Relaxed structures from a DFT study of Sn on Si's site next to interstitial O in SiO2 (P3221)

They can include metastable forms, forms that only their symmetry keeps from distorting, and reference structures, such as a clean host or a free molecule. Many lattices were held, and may come from another functional. Learned potentials proposed many of the starting structures, and made any amorphous part.

A supercell with the defect (49 O, 23 Si and 1 Sn atoms, charge +2, net moment 2 μB), relaxed in r2SCAN:
73
Lattice="0 -8.5203 -5.416 0 8.5203 -5.416 9.8384 0 -5.416" pbc="T T T"
O 8.234 0.583 -13.747
O 6.307 -1.083 -13.279
O 8.695 3.149 -13.284
Si 7.23 0.063 -12.596
Si 9.685 4.243 -12.631
O 6.24 1.228 -12.111
O 8.801 5.421 -11.939
O 8.433 -3.045 -11.802
O 3.28 -0.579 -11.484
O 5.677 3.686 -11.42
O 8.085 -0.494 -11.346
Si 3.831 -1.982 -10.904
Si 6.235 2.273 -10.885
Si 8.77 6.641 -10.91
Si 8.59 -1.89 -10.695
O 7.73 2.455 -10.293
O 7.712 -6.119 -10.206
O 5.251 -1.76 -10.187
O 2.841 2.457 -10.171
O 2.755 -2.566 -9.846
O 5.312 1.699 -9.689
O 0.324 1.761 -9.588
O 7.812 6.069 -9.584
O 7.7 -2.353 -9.433
Si 1.341 -2.191 -9.178
Si 8.625 1.787 -9.104
Si 8.661 -6.531 -8.981
Si 6.167 -2.254 -8.952
Si 3.899 1.996 -8.996
Si 6.235 6.342 -9.009
O 0.587 -3.543 -8.692
O 8.044 0.417 -8.486
O 5.683 -3.69 -8.403
O 3.314 0.668 -8.324
O 6.107 4.871 -8.277
Sn 8.575 4.727 -8.119
O 4.02 3.223 -7.964
O 1.51 -1.182 -7.93
O 8.53 2.838 -7.858
O 3.81 -5.443 -7.831
O 6.076 -1.172 -7.748
Si 4.759 -4.285 -7.225
Si 2.358 -0.011 -7.209
Si 7.083 -0.019 -7.25
Si 4.938 4.294 -7.207
O 4.021 5.526 -6.746
O 1.372 -7.418 -6.571
O 3.82 -3.12 -6.606
O 1.362 1.089 -6.586
O 6.232 1.202 -6.642
O 1.473 -3.989 -6.312
O 0.742 3.576 -6.055
O 0.763 -4.935 -5.995
O 3.281 -0.611 -6.026
O 8.01 -0.596 -6.036
O 5.765 3.681 -5.984
Si 3.752 -2.02 -5.428
Si 1.282 2.197 -5.408
Si 6.232 2.245 -5.405
Si 1.425 -6.54 -5.263
O 0.353 7.031 -4.865
O 5.234 -1.865 -4.768
O 0.288 -1.768 -4.787
O 2.739 2.487 -4.778
O 2.744 -2.526 -4.27
O 5.22 1.753 -4.251
O 0.29 1.645 -4.243
Si 1.284 -2.272 -3.614
Si 3.754 1.992 -3.623
O 0.771 -3.668 -2.982
O 3.225 0.591 -3.015
O 1.366 -1.178 -2.427
Si 2.336 -0.038 -1.843

A supercell with the defect (49 O, 23 Si and 1 Sn atoms, charge +2, net moment 2 μB), relaxed in HSE06:
73
Lattice="0 -8.5203 -5.416 0 8.5203 -5.416 9.8384 0 -5.416" pbc="T T T"
O 8.233 0.601 -13.731
O 6.323 -1.082 -13.291
O 8.7 3.166 -13.297
Si 7.231 0.061 -12.593
Si 9.695 4.244 -12.632
O 6.227 1.208 -12.106
O 8.818 5.416 -11.929
O 8.447 -3.04 -11.814
O 3.282 -0.588 -11.495
O 8.087 -0.502 -11.352
O 5.683 3.671 -11.434
Si 3.824 -1.988 -10.906
Si 6.226 2.26 -10.891
Si 8.769 6.635 -10.906
Si 8.587 -1.894 -10.7
O 7.719 2.431 -10.304
O 7.696 -6.116 -10.195
O 5.231 -1.761 -10.176
O 2.822 2.442 -10.153
O 2.736 -2.566 -9.863
O 5.297 1.701 -9.697
O 0.304 1.755 -9.595
O 7.809 6.055 -9.588
O 7.686 -2.354 -9.452
Si 1.334 -2.182 -9.182
Si 8.617 1.792 -9.11
Si 8.65 -6.522 -8.978
Si 6.162 -2.249 -8.955
Si 3.898 2 -8.99
Si 6.237 6.339 -9.009
O 0.575 -3.522 -8.696
O 8.05 0.428 -8.473
O 5.686 -3.68 -8.397
O 3.322 0.682 -8.304
O 6.11 4.878 -8.27
Sn 8.581 4.739 -8.124
O 4.026 3.237 -7.977
O 1.525 -1.171 -7.944
O 8.519 2.861 -7.888
O 3.816 -5.431 -7.84
O 6.084 -1.163 -7.76
Si 4.767 -4.283 -7.227
Si 2.368 -0.014 -7.203
Si 7.088 -0.02 -7.248
Si 4.943 4.296 -7.21
O 4.027 5.52 -6.74
O 1.376 -7.433 -6.564
O 3.833 -3.129 -6.594
O 1.372 1.074 -6.569
O 6.241 1.195 -6.633
O 1.483 -4.025 -6.304
O 0.742 3.559 -6.066
O 0.774 -4.946 -6.002
O 3.289 -0.625 -6.031
O 8.003 -0.613 -6.039
O 5.763 3.671 -5.994
Si 3.755 -2.029 -5.425
Si 1.278 2.191 -5.405
Si 6.225 2.241 -5.405
Si 1.423 -6.579 -5.247
O 0.341 7.045 -4.858
O 5.229 -1.87 -4.757
O 0.277 -1.776 -4.779
O 2.724 2.492 -4.765
O 2.737 -2.525 -4.277
O 5.205 1.757 -4.262
O 0.279 1.65 -4.247
Si 1.285 -2.27 -3.616
Si 3.749 2.002 -3.623
O 0.781 -3.659 -2.971
O 3.228 0.606 -3.006
O 1.375 -1.171 -2.44
Si 2.343 -0.041 -1.848

A supercell with the defect (49 O, 23 Si and 1 Sn atoms, charge +2, net moment 2 μB), relaxed in PBEsol:
73
Lattice="0 -8.5203 -5.416 0 8.5203 -5.416 9.8384 0 -5.416" pbc="T T T"
O 8.244 0.552 -13.77
O 6.284 -1.085 -13.267
O 8.682 3.124 -13.259
Si 7.23 0.065 -12.601
Si 9.676 4.24 -12.629
O 6.246 1.253 -12.13
O 8.775 5.429 -11.962
O 8.39 -3.062 -11.789
O 3.271 -0.563 -11.467
O 5.674 3.711 -11.398
O 8.088 -0.48 -11.337
Si 3.836 -1.977 -10.902
Si 6.248 2.287 -10.884
Si 8.771 6.644 -10.915
Si 8.588 -1.89 -10.693
O 7.754 2.484 -10.298
O 7.735 -6.11 -10.219
O 5.272 -1.748 -10.2
O 2.87 2.472 -10.199
O 2.775 -2.58 -9.825
O 5.339 1.688 -9.678
O 0.352 1.761 -9.573
O 7.818 6.069 -9.581
O 7.721 -2.356 -9.406
Si 1.347 -2.194 -9.172
Si 8.635 1.791 -9.102
Si 8.674 -6.542 -8.983
Si 3.908 1.992 -9.004
Si 6.233 6.337 -9.008
Si 6.171 -2.257 -8.947
O 0.599 -3.561 -8.679
O 8.046 0.407 -8.498
O 5.679 -3.705 -8.414
O 3.316 0.65 -8.348
O 6.113 4.853 -8.283
Sn 8.577 4.723 -8.11
O 4.008 3.215 -7.952
O 1.487 -1.18 -7.916
O 3.802 -5.466 -7.809
O 8.532 2.832 -7.835
O 6.061 -1.176 -7.732
Si 7.079 -0.014 -7.25
Si 4.751 -4.288 -7.222
Si 2.351 -0.001 -7.213
Si 4.935 4.293 -7.201
O 4.01 5.539 -6.762
O 6.218 1.219 -6.657
O 1.353 -7.407 -6.59
O 3.794 -3.112 -6.627
O 1.353 1.117 -6.607
O 1.469 -3.97 -6.332
O 0.763 -4.932 -6.002
O 3.276 -0.59 -6.013
O 8.011 -0.572 -6.021
O 0.741 3.608 -6.026
O 5.757 3.7 -5.955
Si 3.747 -2.015 -5.43
Si 1.291 2.212 -5.405
Si 6.238 2.249 -5.399
Si 1.434 -6.513 -5.279
O 0.368 7.026 -4.878
O 5.246 -1.862 -4.788
O 0.303 -1.767 -4.811
O 2.762 2.502 -4.787
O 2.758 -2.538 -4.254
O 0.312 1.637 -4.228
O 5.243 1.732 -4.231
Si 1.282 -2.284 -3.616
Si 3.761 1.979 -3.62
O 0.764 -3.694 -2.999
O 3.22 0.563 -3.035
O 1.342 -1.195 -2.411
Si 2.323 -0.043 -1.843

A supercell with the defect (49 O, 23 Si and 1 Sn atoms, charge +2, net moment 2 μB), relaxed in RPBE:
73
Lattice="0 -8.5203 -5.416 0 8.5203 -5.416 9.8384 0 -5.416" pbc="T T T"
O 8.192 0.549 -13.796
O 8.677 3.118 -13.253
O 6.262 -1.114 -13.231
Si 7.211 0.057 -12.593
Si 9.676 4.245 -12.636
O 6.219 1.235 -12.098
O 8.757 5.439 -11.983
O 8.362 -3.075 -11.782
O 3.276 -0.539 -11.46
O 8.125 -0.472 -11.352
O 5.694 3.73 -11.4
Si 3.847 -1.958 -10.894
Si 6.249 2.298 -10.868
Si 8.77 6.644 -10.915
Si 8.612 -1.889 -10.701
O 7.769 2.488 -10.296
O 7.746 -6.071 -10.24
O 5.308 -1.735 -10.227
O 2.861 2.455 -10.211
O 2.816 -2.548 -9.773
O 0.345 1.715 -9.561
O 5.342 1.721 -9.641
O 7.812 6.058 -9.573
O 7.755 -2.352 -9.399
Si 1.36 -2.194 -9.159
Si 8.652 1.781 -9.101
Si 8.659 -6.544 -8.99
Si 6.194 -2.257 -8.959
Si 3.885 1.979 -8.994
Si 6.212 6.33 -9.002
O 0.647 -3.596 -8.691
O 8.063 0.392 -8.5
O 5.706 -3.72 -8.441
O 3.307 0.604 -8.374
O 6.02 4.833 -8.326
Sn 8.615 4.712 -8.11
O 1.434 -1.183 -7.886
O 3.919 3.187 -7.91
O 3.799 -5.45 -7.805
O 8.545 2.811 -7.817
O 6.065 -1.182 -7.733
Si 4.769 -4.273 -7.232
Si 2.33 0.002 -7.213
Si 7.084 -0.014 -7.247
Si 4.872 4.286 -7.205
O 3.827 -3.071 -6.652
O 6.21 1.221 -6.663
O 3.949 5.535 -6.749
O 1.326 -7.407 -6.611
O 1.345 1.152 -6.632
O 1.502 -4.014 -6.338
O 0.735 -4.921 -5.958
O 3.252 -0.565 -5.995
O 8.025 -0.554 -6.009
O 0.746 3.642 -6.016
O 5.729 3.709 -5.965
Si 3.767 -1.991 -5.435
Si 1.304 2.235 -5.41
Si 6.238 2.264 -5.407
Si 1.418 -6.539 -5.277
O 0.38 7.01 -4.882
O 0.341 -1.776 -4.841
O 5.27 -1.794 -4.805
O 2.785 2.527 -4.803
O 2.8 -2.554 -4.247
O 0.338 1.636 -4.225
O 5.264 1.733 -4.218
Si 1.309 -2.296 -3.627
Si 3.772 1.991 -3.621
O 0.776 -3.711 -3.016
O 3.226 0.567 -3.045
O 1.347 -1.202 -2.418
Si 2.324 -0.039 -1.851
